Relaxed structures from a DFT study of the reaction O-Ta(NtBu)(NEt2)2* + H2O → O-Ta(NtBu)(NEt2)(OH)* + HNEt2 (co-reactant's ligand exchange; following O-H* + Ta(NtBu)(NEt2)3 → O-Ta(NtBu)(NEt2)2* + HNEt2; the grafted Ta is bonded to two O of the surface) on amorphous InGaZnO4 with 6.9 OH per nm²

They can include metastable forms and reference structures, such as a clean host or a free molecule. Learned potentials proposed many of the starting structures, and made any amorphous part.

A slab (C12Ga12H44In12N3O56TaZn12), relaxed in r2SCAN+rVV10 with the first 49 atoms held:
152
Lattice="10.829 0 0 0.3179 10.7511 0 0 0 30" pbc="T T F"
H 6.159 1.301 6.038
H 9.985 6.903 6
O 6.706 1.677 6.732
H 1.832 8.44 6.737
O 10.09 6.826 6.95
O 8.868 9.608 7.05
H 6.772 5.285 7.134
O 2.513 8.651 7.381
H 3.297 10.146 7.561
Zn 3.717 7.121 7.902
Zn 6.086 3.032 8.03
O 6.423 4.947 7.963
O 2.601 5.678 8.016
In 7.698 0.346 8.124
Zn 0.766 6.134 8.088
Ga 9.493 8.29 8.071
O 3.888 10.652 8.162
O 5.386 7.717 8.442
O 4.489 2.702 9.114
O 0.259 7.92 9.051
O 1.716 3.176 9.243
Zn 1.709 9.127 9.236
Ga 4.83 9.322 9.173
O 7.258 2.042 9.269
In 2.622 1.39 9.402
H 9.552 5.044 9.396
O 10.501 5.272 9.447
O 8.415 7.617 9.45
O 6.345 10.305 9.376
In 3.377 4.463 9.578
In 6.727 6.307 9.645
O 9.246 10.39 9.787
O 0.994 0.127 9.881
O 3.435 8.628 10.243
In 5.629 1.426 10.6
O 8.09 4.944 10.619
O 4.987 5.459 10.582
Ga 10.218 0.599 10.681
O 9.913 2.411 10.734
Zn 8.079 2.971 10.749
In 10.23 7.105 10.838
In 7.68 9.351 10.783
In 0.573 3.853 10.89
O 3.678 0.929 11.12
O 2.184 5.177 11.183
Zn 4.381 7.154 11.381
O 6.286 7.765 11.385
O 6.467 2.804 11.964
Zn 2.419 8.978 11.968
O 0.556 8.515 11.883
O 6.57 0.064 11.977
O 1.53 2.334 12.106
O 10.387 5.543 12.202
Zn 5.67 4.554 12.273
Ga 8.671 4.984 12.434
O 9.97 0.336 12.531
O 8.758 8.32 12.494
Ga 2.882 1.196 12.877
O 3.332 7.337 12.916
Ga 7.092 7.552 13.053
Ga 10.294 9.336 13.121
O 8.909 3.309 13.184
O 7.171 5.725 13.218
In 2.346 5.435 13.259
O 3.026 10.116 13.333
In 10.756 2.177 13.456
In 6.528 1.241 13.611
O 4.284 4.607 13.64
O 4.438 1.646 13.896
O 6.032 8.416 14.245
Zn 4.112 8.652 14.162
O 0.977 4.081 14.436
O 1.621 1.364 14.495
O 1.194 6.661 14.622
Ga 4.706 3.244 14.781
O 10.766 9.582 14.893
O 6.593 2.923 14.973
Ga 8.389 3.389 14.984
H 1.673 7.346 15.118
O 7.755 10.742 15.057
H 6.356 5.739 15.243
Zn 1.872 10.323 15.242
O 9.709 2.138 15.432
O 9.078 5.029 15.462
Ga 10.98 5.377 15.559
Zn 9.219 0.328 15.745
Ga 6.91 9.221 15.669
O 2.953 8.723 15.777
In 1.505 2.651 16.129
O 8.229 8.03 16.129
O 6.418 5.761 16.21
O 3.574 3.332 16.26
Zn 10.16 8.462 16.414
H 3.561 4.285 16.549
H 3.456 6.732 16.485
H 3.568 8.987 16.484
H 4.833 5.992 16.642
Ga 8.175 6.24 16.608
O 3.857 5.919 16.821
O 5.538 9.547 16.833
O 10.442 6.662 16.908
O 1.451 0.746 17.042
O 0.708 4.33 17.127
H 5.484 10.479 17.066
H 7.168 3.559 17.177
O 10.029 10.168 17.427
H 0.681 0.502 17.575
H 1.636 7.496 17.852
H 8.707 3.091 17.984
C 7.669 3.402 18.134
H 9.383 10.179 18.139
H 6.478 7.719 18.393
N 8.465 5.741 18.514
H 7.147 2.576 18.622
Ta 10.651 5.298 18.599
H 3.683 8.402 18.773
C 1.647 7.707 18.922
C 7.567 4.654 18.983
H 6.531 5.002 18.957
H 8.974 7.715 19.001
H 1.207 8.709 19.041
H 10.13 1.465 19.241
H 3.535 6.733 19.32
C 8.278 6.955 19.369
C 6.865 7.522 19.396
C 3.095 7.727 19.401
N 0.805 6.705 19.592
H 1.673 2.148 19.836
N 10.589 4.016 19.853
H 6.164 6.867 19.911
H 6.873 8.475 19.93
H 7.829 4.436 20.025
C 9.85 1.724 20.265
H 8.787 1.971 20.281
H 8.595 6.702 20.39
H 3.186 8.076 20.431
C 1.336 2.481 20.82
C 10.692 2.909 20.759
H 10.012 0.849 20.901
H 1.957 3.324 21.129
C 0.87 6.779 21.052
H 10.281 8.41 21.243
H 1.136 8.933 21.317
H 0.21 6.008 21.446
H 1.882 6.541 21.407
H 1.475 1.662 21.531
C 0.447 8.137 21.604
H 9.187 3.693 22.114
C 10.213 3.321 22.157
H 10.849 4.109 22.563
H 0.416 8.1 22.694
H 10.243 2.472 22.844

A slab (C12Ga12H44In12N3O56TaZn12), relaxed in r2SCAN+rVV10 with the first 49 atoms held:
152
Lattice="10.829 0 0 0.3179 10.7511 0 0 0 30" pbc="T T F"
H 6.159 1.301 6.038
H 9.985 6.903 6
O 6.706 1.677 6.732
H 1.832 8.44 6.737
O 10.09 6.826 6.95
O 8.868 9.608 7.05
H 6.772 5.285 7.134
O 2.513 8.651 7.381
H 3.297 10.146 7.561
Zn 3.717 7.121 7.902
Zn 6.086 3.032 8.03
O 6.423 4.947 7.963
O 2.601 5.678 8.016
In 7.698 0.346 8.124
Zn 0.766 6.134 8.088
Ga 9.493 8.29 8.071
O 3.888 10.652 8.162
O 5.386 7.717 8.442
O 4.489 2.702 9.114
O 0.259 7.92 9.051
O 1.716 3.176 9.243
Zn 1.709 9.127 9.236
Ga 4.83 9.322 9.173
O 7.258 2.042 9.269
In 2.622 1.39 9.402
H 9.552 5.044 9.396
O 10.501 5.272 9.447
O 8.415 7.617 9.45
O 6.345 10.305 9.376
In 3.377 4.463 9.578
In 6.727 6.307 9.645
O 9.246 10.39 9.787
O 0.994 0.127 9.881
O 3.435 8.628 10.243
In 5.629 1.426 10.6
O 8.09 4.944 10.619
O 4.987 5.459 10.582
Ga 10.218 0.599 10.681
O 9.913 2.411 10.734
Zn 8.079 2.971 10.749
In 10.23 7.105 10.838
In 7.68 9.351 10.783
In 0.573 3.853 10.89
O 3.678 0.929 11.12
O 2.184 5.177 11.183
Zn 4.381 7.154 11.381
O 6.286 7.765 11.385
O 6.467 2.804 11.964
Zn 2.419 8.978 11.968
O 0.558 8.512 11.879
O 6.575 0.067 11.974
O 1.534 2.343 12.108
O 10.388 5.543 12.205
Zn 5.655 4.55 12.289
Ga 8.672 4.978 12.432
O 9.975 0.339 12.532
O 8.762 8.313 12.484
Ga 2.886 1.199 12.876
O 3.324 7.329 12.91
Ga 7.099 7.545 13.046
Ga 10.292 9.336 13.109
O 8.909 3.311 13.2
O 7.176 5.719 13.223
In 2.336 5.432 13.268
O 3.032 10.12 13.322
In 10.762 2.186 13.461
In 6.533 1.242 13.61
O 4.287 4.612 13.686
O 4.447 1.655 13.881
O 6.029 8.4 14.235
Zn 4.111 8.646 14.155
O 0.965 4.081 14.45
O 1.624 1.366 14.492
O 1.24 6.649 14.691
Ga 4.712 3.229 14.812
O 10.762 9.557 14.879
O 6.602 2.897 15.014
Ga 8.39 3.377 14.999
O 7.772 10.714 15.021
H 6.217 5.804 15.217
H 1.758 7.314 15.186
Zn 1.866 10.317 15.223
O 9.709 2.124 15.445
O 9.089 4.999 15.533
Ga 0.182 5.375 15.62
Ga 6.922 9.207 15.647
Zn 9.231 0.304 15.72
O 2.934 8.726 15.73
In 1.489 2.636 16.141
O 8.226 7.971 16.071
O 6.342 5.739 16.174
O 3.586 3.208 16.291
Zn 10.159 8.401 16.369
H 3.515 8.922 16.481
Ga 8.093 6.202 16.58
H 3.691 4.054 16.815
O 5.579 9.541 16.834
O 1.394 0.709 17.02
H 4.933 5.723 16.998
O 10.485 6.649 16.998
H 5.507 10.479 17.036
O 0.732 4.323 17.15
H 3.504 6.214 17.447
O 9.99 10.103 17.387
H 0.614 0.457 17.535
O 4.115 5.474 17.512
H 2.16 7.688 17.848
H 9.34 10.125 18.095
H 6.386 7.711 18.226
H 7.846 3.643 18.262
H 6.452 4.708 18.334
N 8.35 5.664 18.48
Ta 10.521 5.21 18.614
H 2.347 9.221 18.698
H 9.855 1.47 18.769
C 7.431 4.516 18.779
C 2.175 8.15 18.838
H 10.87 8.277 18.883
H 8.754 7.64 19.042
H 1.522 1.929 19.182
C 6.629 7.369 19.233
C 8.055 6.851 19.34
H 3.006 7.734 19.413
H 5.894 6.614 19.516
C 0.84 7.893 19.519
N 10.511 3.808 19.733
N 0.605 6.478 19.83
C 9.723 1.524 19.851
H 6.505 8.227 19.897
H 8.687 1.798 20.058
C 1.304 2.093 20.238
H 9.915 0.534 20.276
C 7.263 4.205 20.254
C 10.686 2.567 20.434
H 6.72 3.264 20.361
H 8.292 6.602 20.378
H 0.782 8.462 20.455
H 2.002 2.84 20.622
H 8.232 4.104 20.739
H 1.478 1.152 20.768
H 6.685 4.972 20.77
H 1.419 5.09 21.165
C 1.135 6.141 21.156
H 2.05 6.722 21.334
C 10.42 2.735 21.936
H 9.401 3.077 22.124
H 10.076 5.78 22.123
C 10.955 6.413 22.263
H 10.632 7.456 22.259
H 0.281 3.461 22.369
H 10.559 1.783 22.453
H 0.553 6.196 23.245

A slab (C12Ga12H42In12N3O55TaZn12), relaxed in r2SCAN+rVV10 with the first 49 atoms held:
149
Lattice="10.829 0 0 0.3179 10.7511 0 0 0 30" pbc="T T F"
H 6.159 1.301 6.038
H 9.985 6.903 6
O 6.706 1.677 6.732
H 1.832 8.44 6.737
O 10.09 6.826 6.95
O 8.868 9.608 7.05
H 6.772 5.285 7.134
O 2.513 8.651 7.381
H 3.297 10.146 7.561
Zn 3.717 7.121 7.902
Zn 6.086 3.032 8.03
O 6.423 4.947 7.963
O 2.601 5.678 8.016
In 7.698 0.346 8.124
Zn 0.766 6.134 8.088
Ga 9.493 8.29 8.071
O 3.888 10.652 8.162
O 5.386 7.717 8.442
O 4.489 2.702 9.114
O 0.259 7.92 9.051
O 1.716 3.176 9.243
Zn 1.709 9.127 9.236
Ga 4.83 9.322 9.173
O 7.258 2.042 9.269
In 2.622 1.39 9.402
H 9.552 5.044 9.396
O 10.501 5.272 9.447
O 8.415 7.617 9.45
O 6.345 10.305 9.376
In 3.377 4.463 9.578
In 6.727 6.307 9.645
O 9.246 10.39 9.787
O 0.994 0.127 9.881
O 3.435 8.628 10.243
In 5.629 1.426 10.6
O 8.09 4.944 10.619
O 4.987 5.459 10.582
Ga 10.218 0.599 10.681
O 9.913 2.411 10.734
Zn 8.079 2.971 10.749
In 10.23 7.105 10.838
In 7.68 9.351 10.783
In 0.573 3.853 10.89
O 3.678 0.929 11.12
O 2.184 5.177 11.183
Zn 4.381 7.154 11.381
O 6.286 7.765 11.385
O 6.467 2.804 11.964
Zn 2.419 8.978 11.968
O 0.553 8.519 11.875
O 6.567 0.064 11.974
O 1.537 2.343 12.11
O 10.391 5.539 12.201
Zn 5.665 4.559 12.29
Ga 8.676 4.976 12.43
O 9.969 0.339 12.53
O 8.755 8.312 12.482
Ga 2.891 1.201 12.882
O 3.321 7.332 12.906
Ga 7.094 7.536 13.049
Ga 10.281 9.333 13.107
O 8.914 3.314 13.213
O 7.183 5.713 13.218
In 2.33 5.435 13.263
O 3.036 10.122 13.324
In 10.757 2.18 13.449
In 6.528 1.238 13.608
O 4.292 4.631 13.689
O 4.445 1.678 13.894
O 6.009 8.371 14.241
Zn 4.093 8.64 14.175
O 1.617 1.36 14.494
O 0.95 4.076 14.454
O 1.22 6.648 14.657
Ga 4.751 3.26 14.809
O 10.737 9.55 14.878
O 6.617 2.875 15.023
Ga 8.398 3.378 15.013
O 7.779 10.697 15
H 1.732 7.316 15.16
Zn 1.84 10.311 15.221
H 5.979 5.912 15.377
O 9.723 2.118 15.454
O 9.075 4.991 15.589
Ga 0.179 5.386 15.618
Ga 6.916 9.201 15.633
Zn 9.226 0.299 15.726
O 2.853 8.691 15.706
O 8.192 7.919 16.027
In 1.421 2.623 16.133
O 3.583 3.222 16.283
O 6.238 5.628 16.263
Zn 10.119 8.373 16.353
H 3.369 8.795 16.516
Ga 7.967 6.166 16.565
O 5.579 9.568 16.812
H 3.704 3.99 16.854
O 1.371 0.699 17.018
O 10.564 6.661 16.994
H 5.485 10.515 16.955
O 0.743 4.319 17.153
O 9.948 10.069 17.385
H 0.611 0.44 17.558
H 2.757 7.101 18.01
H 9.301 10.1 18.094
H 6.385 7.77 18.209
H 7.709 3.795 18.42
H 6.401 4.96 18.512
N 8.358 5.783 18.483
Ta 10.529 5.244 18.591
H 0.621 8.19 18.603
H 9.709 1.524 18.722
H 3.07 8.703 18.713
H 8.86 7.78 18.85
C 7.39 4.72 18.911
C 2.687 7.7 18.922
H 1.388 1.923 19.174
C 6.746 7.603 19.224
C 8.161 7.045 19.261
C 1.239 7.763 19.393
N 10.438 3.841 19.713
H 6.036 6.945 19.726
H 3.332 7.248 19.677
H 6.721 8.568 19.734
C 9.551 1.592 19.8
N 0.711 6.45 19.789
H 8.525 1.921 19.978
H 9.679 0.596 20.237
C 1.15 2.058 20.23
H 8.467 6.874 20.298
H 1.156 8.441 20.254
C 10.548 2.588 20.406
C 7.307 4.5 20.409
H 6.726 3.597 20.61
H 1.273 1.093 20.73
H 1.866 2.763 20.656
H 8.302 4.369 20.829
H 6.813 5.326 20.922
H 1.298 5.053 21.236
C 1.108 6.123 21.166
H 2.049 6.634 21.399
C 10.27 2.745 21.909
H 9.964 5.944 22.011
H 9.25 3.083 22.094
H 10.628 7.584 22.092
C 10.874 6.523 22.179
H 10.405 1.787 22.417
H 0.128 3.466 22.353
H 0.385 6.336 23.2

A slab (C12Ga12H42In12N3O55TaZn12), relaxed in r2SCAN+rVV10 with the first 49 atoms held:
149
Lattice="10.829 0 0 0.3179 10.7511 0 0 0 30" pbc="T T F"
H 6.159 1.301 6.038
H 9.985 6.903 6
O 6.706 1.677 6.732
H 1.832 8.44 6.737
O 10.09 6.826 6.95
O 8.868 9.608 7.05
H 6.772 5.285 7.134
O 2.513 8.651 7.381
H 3.297 10.146 7.561
Zn 3.717 7.121 7.902
Zn 6.086 3.032 8.03
O 6.423 4.947 7.963
O 2.601 5.678 8.016
In 7.698 0.346 8.124
Zn 0.766 6.134 8.088
Ga 9.493 8.29 8.071
O 3.888 10.652 8.162
O 5.386 7.717 8.442
O 4.489 2.702 9.114
O 0.259 7.92 9.051
O 1.716 3.176 9.243
Zn 1.709 9.127 9.236
Ga 4.83 9.322 9.173
O 7.258 2.042 9.269
In 2.622 1.39 9.402
H 9.552 5.044 9.396
O 10.501 5.272 9.447
O 8.415 7.617 9.45
O 6.345 10.305 9.376
In 3.377 4.463 9.578
In 6.727 6.307 9.645
O 9.246 10.39 9.787
O 0.994 0.127 9.881
O 3.435 8.628 10.243
In 5.629 1.426 10.6
O 8.09 4.944 10.619
O 4.987 5.459 10.582
Ga 10.218 0.599 10.681
O 9.913 2.411 10.734
Zn 8.079 2.971 10.749
In 10.23 7.105 10.838
In 7.68 9.351 10.783
In 0.573 3.853 10.89
O 3.678 0.929 11.12
O 2.184 5.177 11.183
Zn 4.381 7.154 11.381
O 6.286 7.765 11.385
O 6.467 2.804 11.964
Zn 2.419 8.978 11.968
O 0.552 8.518 11.882
O 6.564 0.061 11.977
O 1.534 2.342 12.11
O 10.392 5.541 12.203
Zn 5.673 4.563 12.288
Ga 8.675 4.982 12.43
O 9.965 0.337 12.529
O 8.751 8.317 12.492
Ga 2.886 1.198 12.878
O 3.326 7.336 12.908
Ga 7.088 7.539 13.055
Ga 10.282 9.334 13.117
O 8.913 3.314 13.198
O 7.178 5.716 13.211
In 2.336 5.437 13.257
O 3.034 10.12 13.325
In 10.751 2.175 13.447
In 6.525 1.233 13.611
O 4.288 4.631 13.678
O 4.439 1.671 13.891
Zn 4.094 8.643 14.175
O 6.012 8.365 14.265
O 1.615 1.359 14.492
O 0.955 4.074 14.452
O 1.223 6.65 14.635
Ga 4.744 3.258 14.79
O 10.733 9.575 14.889
O 6.609 2.893 14.995
Ga 8.394 3.393 14.998
O 7.749 10.709 15.039
H 1.728 7.315 15.143
Zn 1.844 10.319 15.235
O 9.714 2.131 15.443
O 9.065 5.023 15.525
H 5.977 5.983 15.524
Ga 10.981 5.391 15.575
Zn 9.205 0.319 15.738
O 2.871 8.709 15.725
Ga 6.903 9.197 15.671
In 1.437 2.628 16.127
O 8.197 7.956 16.096
O 3.593 3.231 16.277
O 6.288 5.657 16.379
Zn 10.125 8.425 16.392
H 3.419 8.842 16.511
Ga 8.036 6.185 16.612
H 3.727 3.997 16.849
O 10.533 6.672 16.926
O 5.563 9.528 16.86
O 1.394 0.725 17.038
H 5.461 10.47 17.028
O 0.741 4.323 17.145
H 7.158 3.524 17.281
O 9.986 10.132 17.412
H 0.605 0.465 17.537
H 1.643 7.504 17.781
H 8.713 3.101 18.074
H 9.354 10.158 18.136
C 7.677 3.414 18.236
H 6.5 7.734 18.447
N 8.484 5.766 18.507
H 3.886 8.127 18.54
Ta 10.674 5.319 18.591
H 7.171 2.609 18.774
H 3.604 6.425 18.927
C 1.8 7.629 18.852
H 9.031 7.745 18.93
C 7.593 4.7 19.037
H 6.558 5.052 19.016
H 1.502 8.66 19.088
C 3.286 7.448 19.152
H 0.072 1.475 19.32
C 8.348 6.997 19.346
C 6.942 7.578 19.433
N 0.929 6.677 19.556
H 9.234 1.692 19.883
N 10.598 4.062 19.876
H 6.986 8.551 19.928
H 6.271 6.946 20.013
H 7.876 4.522 20.079
C 10.279 1.667 20.197
H 3.529 7.657 20.195
H 8.712 6.761 20.356
H 1.965 2.694 20.457
C 10.684 3.002 20.838
H 10.411 0.841 20.901
C 1.074 6.735 21.011
C 1.314 2.899 21.309
H 2.091 6.448 21.311
H 10.581 8.433 21.274
H 1.463 8.87 21.287
H 0.401 5.991 21.435
C 0.745 8.107 21.593
H 8.731 3.333 21.732
H 1.632 3.837 21.767
H 1.431 2.095 22.04
C 9.777 3.288 22.041
H 10.04 4.242 22.502
H 0.757 8.06 22.684
H 9.875 2.503 22.795

A slab (C12Ga12H42In12N3O55TaZn12), relaxed in r2SCAN+rVV10 with the first 49 atoms held:
149
Lattice="10.829 0 0 0.3179 10.7511 0 0 0 30" pbc="T T F"
H 6.159 1.301 6.038
H 9.985 6.903 6
O 6.706 1.677 6.732
H 1.832 8.44 6.737
O 10.09 6.826 6.95
O 8.868 9.608 7.05
H 6.772 5.285 7.134
O 2.513 8.651 7.381
H 3.297 10.146 7.561
Zn 3.717 7.121 7.902
Zn 6.086 3.032 8.03
O 6.423 4.947 7.963
O 2.601 5.678 8.016
In 7.698 0.346 8.124
Zn 0.766 6.134 8.088
Ga 9.493 8.29 8.071
O 3.888 10.652 8.162
O 5.386 7.717 8.442
O 4.489 2.702 9.114
O 0.259 7.92 9.051
O 1.716 3.176 9.243
Zn 1.709 9.127 9.236
Ga 4.83 9.322 9.173
O 7.258 2.042 9.269
In 2.622 1.39 9.402
H 9.552 5.044 9.396
O 10.501 5.272 9.447
O 8.415 7.617 9.45
O 6.345 10.305 9.376
In 3.377 4.463 9.578
In 6.727 6.307 9.645
O 9.246 10.39 9.787
O 0.994 0.127 9.881
O 3.435 8.628 10.243
In 5.629 1.426 10.6
O 8.09 4.944 10.619
O 4.987 5.459 10.582
Ga 10.218 0.599 10.681
O 9.913 2.411 10.734
Zn 8.079 2.971 10.749
In 10.23 7.105 10.838
In 7.68 9.351 10.783
In 0.573 3.853 10.89
O 3.678 0.929 11.12
O 2.184 5.177 11.183
Zn 4.381 7.154 11.381
O 6.286 7.765 11.385
O 6.467 2.804 11.964
Zn 2.419 8.978 11.968
O 0.552 8.519 11.882
O 6.562 0.06 11.976
O 1.533 2.338 12.108
O 10.393 5.542 12.202
Zn 5.673 4.564 12.288
Ga 8.676 4.983 12.428
O 9.964 0.336 12.531
O 8.751 8.316 12.492
Ga 2.888 1.196 12.878
O 3.325 7.336 12.909
Ga 7.088 7.537 13.055
Ga 10.282 9.333 13.117
O 8.914 3.319 13.202
O 7.179 5.714 13.21
In 2.333 5.439 13.257
O 3.037 10.117 13.327
In 10.751 2.177 13.445
In 6.526 1.235 13.609
O 4.286 4.632 13.676
O 4.44 1.673 13.891
Zn 4.093 8.641 14.18
O 6.011 8.354 14.27
O 0.955 4.079 14.441
O 1.614 1.353 14.489
O 1.219 6.658 14.638
Ga 4.748 3.262 14.788
O 10.737 9.569 14.89
O 6.613 2.894 14.996
Ga 8.397 3.398 15.001
O 7.753 10.701 15.022
H 1.727 7.316 15.153
Zn 1.842 10.314 15.236
O 9.715 2.131 15.441
O 9.07 5.025 15.542
H 5.971 6.036 15.544
Ga 10.986 5.396 15.579
Zn 9.207 0.318 15.725
O 2.877 8.713 15.737
Ga 6.912 9.193 15.666
In 1.447 2.628 16.114
O 8.204 7.945 16.09
O 3.598 3.228 16.276
O 6.284 5.672 16.382
Zn 10.127 8.414 16.391
H 3.427 8.84 16.523
Ga 8.034 6.182 16.629
H 3.725 3.994 16.849
O 5.583 9.534 16.864
O 1.378 0.732 17.039
O 10.557 6.672 16.959
H 5.486 10.477 17.024
O 0.751 4.316 17.121
H 7.066 3.633 17.277
O 9.933 10.124 17.405
H 0.602 0.493 17.567
H 1.619 7.547 17.875
H 8.61 3.104 18.027
H 9.252 10.131 18.084
C 7.593 3.46 18.217
H 6.589 7.83 18.444
N 8.494 5.766 18.525
Ta 10.689 5.271 18.589
H 7.058 2.658 18.732
C 1.85 7.547 18.94
H 9.111 7.724 18.944
H 2.921 7.311 19.029
H 2.173 9.682 18.962
H 9.897 1.445 19.138
C 7.589 4.717 19.066
H 6.566 5.104 19.103
C 8.396 7.005 19.357
C 7.016 7.645 19.431
H 0.541 9.203 19.432
H 1.537 1.931 19.492
C 1.597 8.936 19.515
N 1.079 6.476 19.59
N 10.619 3.941 19.797
H 7.097 8.61 19.936
H 6.312 7.039 20.001
H 7.911 4.493 20.089
C 9.742 1.69 20.191
H 8.711 2.023 20.322
H 8.741 6.764 20.37
C 1.325 2.226 20.523
C 10.726 2.78 20.637
H 1.888 8.999 20.566
H 9.891 0.781 20.781
H 2.053 2.984 20.821
C 1.491 6.275 20.985
H 2.444 6.794 21.149
H 1.454 1.349 21.162
H 1.674 5.211 21.152
H 11.059 7.822 21.839
H 10.372 6.191 21.905
C 0.466 6.768 21.997
C 10.429 3.153 22.095
H 9.429 3.585 22.179
H 0.32 3.886 22.461
H 10.479 2.27 22.737
H 0.838 6.644 23.017

A slab (C8Ga12H33In12N2O56TaZn12), relaxed in r2SCAN+rVV10 with the first 49 atoms held:
136
Lattice="10.829 0 0 0.3179 10.7511 0 0 0 30" pbc="T T F"
H 6.159 1.301 6.038
H 9.985 6.903 6
O 6.706 1.677 6.732
H 1.832 8.44 6.737
O 10.09 6.826 6.95
O 8.868 9.608 7.05
H 6.772 5.285 7.134
O 2.513 8.651 7.381
H 3.297 10.146 7.561
Zn 3.717 7.121 7.902
Zn 6.086 3.032 8.03
O 6.423 4.947 7.963
O 2.601 5.678 8.016
In 7.698 0.346 8.124
Zn 0.766 6.134 8.088
Ga 9.493 8.29 8.071
O 3.888 10.652 8.162
O 5.386 7.717 8.442
O 4.489 2.702 9.114
O 0.259 7.92 9.051
O 1.716 3.176 9.243
Zn 1.709 9.127 9.236
Ga 4.83 9.322 9.173
O 7.258 2.042 9.269
In 2.622 1.39 9.402
H 9.552 5.044 9.396
O 10.501 5.272 9.447
O 8.415 7.617 9.45
O 6.345 10.305 9.376
In 3.377 4.463 9.578
In 6.727 6.307 9.645
O 9.246 10.39 9.787
O 0.994 0.127 9.881
O 3.435 8.628 10.243
In 5.629 1.426 10.6
O 8.09 4.944 10.619
O 4.987 5.459 10.582
Ga 10.218 0.599 10.681
O 9.913 2.411 10.734
Zn 8.079 2.971 10.749
In 10.23 7.105 10.838
In 7.68 9.351 10.783
In 0.573 3.853 10.89
O 3.678 0.929 11.12
O 2.184 5.177 11.183
Zn 4.381 7.154 11.381
O 6.286 7.765 11.385
O 6.467 2.804 11.964
Zn 2.419 8.978 11.968
O 0.564 8.502 11.885
O 6.6 0.092 11.952
O 1.52 2.349 12.138
O 10.375 5.547 12.199
Zn 5.722 4.567 12.281
O 8.769 8.337 12.415
O 9.971 0.362 12.525
Ga 8.667 4.982 12.453
Ga 2.848 1.196 12.867
O 3.281 7.336 12.897
Ga 7.134 7.593 13.117
Ga 10.262 9.357 13.057
O 8.904 3.36 13.322
In 2.467 5.383 13.263
O 7.191 5.744 13.267
O 2.915 10.142 13.337
In 10.725 2.207 13.461
In 6.465 1.216 13.604
O 4.377 4.583 13.679
O 4.379 1.624 13.888
O 5.921 8.623 14.052
Zn 4.037 8.683 14.137
O 0.979 4.192 14.36
O 1.542 1.361 14.543
Ga 4.666 3.187 14.827
O 10.707 9.49 14.834
O 6.524 2.827 15.021
O 7.734 10.725 15.02
Ga 8.328 3.242 15.113
O 8.083 7.707 15.222
Zn 1.752 10.251 15.185
H 5.271 5.9 15.278
O 2.407 6.169 15.354
O 9.713 2.024 15.459
Ga 6.906 9.189 15.519
H 2.545 7.113 15.603
Ga 0.782 5.39 15.746
Zn 9.208 0.222 15.783
O 2.963 8.787 15.775
O 8.664 4.754 16.025
Ga 7.483 6.155 16.065
Zn 9.882 8.179 16.079
In 1.286 2.471 16.234
O 5.691 5.942 16.151
O 3.446 3.22 16.255
O 10.55 6.544 16.627
H 3.479 9.025 16.554
H 3.506 4.076 16.702
O 1.23 0.536 17.023
H 5.645 8.169 17.127
O 5.975 9.076 17.062
O 0.571 4.144 17.165
O 9.52 9.709 17.256
H 7.768 1.683 17.394
H 0.715 0.267 17.79
H 8.762 9.682 17.849
O 8.099 6.447 17.868
H 6.532 2.773 18.024
Ta 9.719 5.027 18.001
H 2.016 6.679 18.22
C 7.242 1.991 18.302
H 7.447 6.449 18.573
H 6.681 1.128 18.671
H 10.702 7.841 18.709
H 9.792 1.122 18.763
N 8.934 3.648 18.822
C 1.846 7.139 19.196
H 2.305 8.132 19.19
C 8.24 2.508 19.344
C 0.352 7.24 19.484
N 10.53 5.926 19.573
C 9.261 1.412 19.672
H 2.354 6.534 19.95
H 8.772 0.524 20.08
H 9.989 1.776 20.4
H 6.767 3.7 20.397
H 11.027 7.778 20.427
C 7.482 2.904 20.617
H 10.419 4.345 20.927
C 10.506 5.431 20.95
H 6.934 2.05 21.023
H 8.406 5.739 21.318
H 8.177 3.265 21.377
H 0.635 5.667 21.433
C 9.361 6.019 21.766
H 9.414 7.108 21.806
H 9.382 5.644 22.792
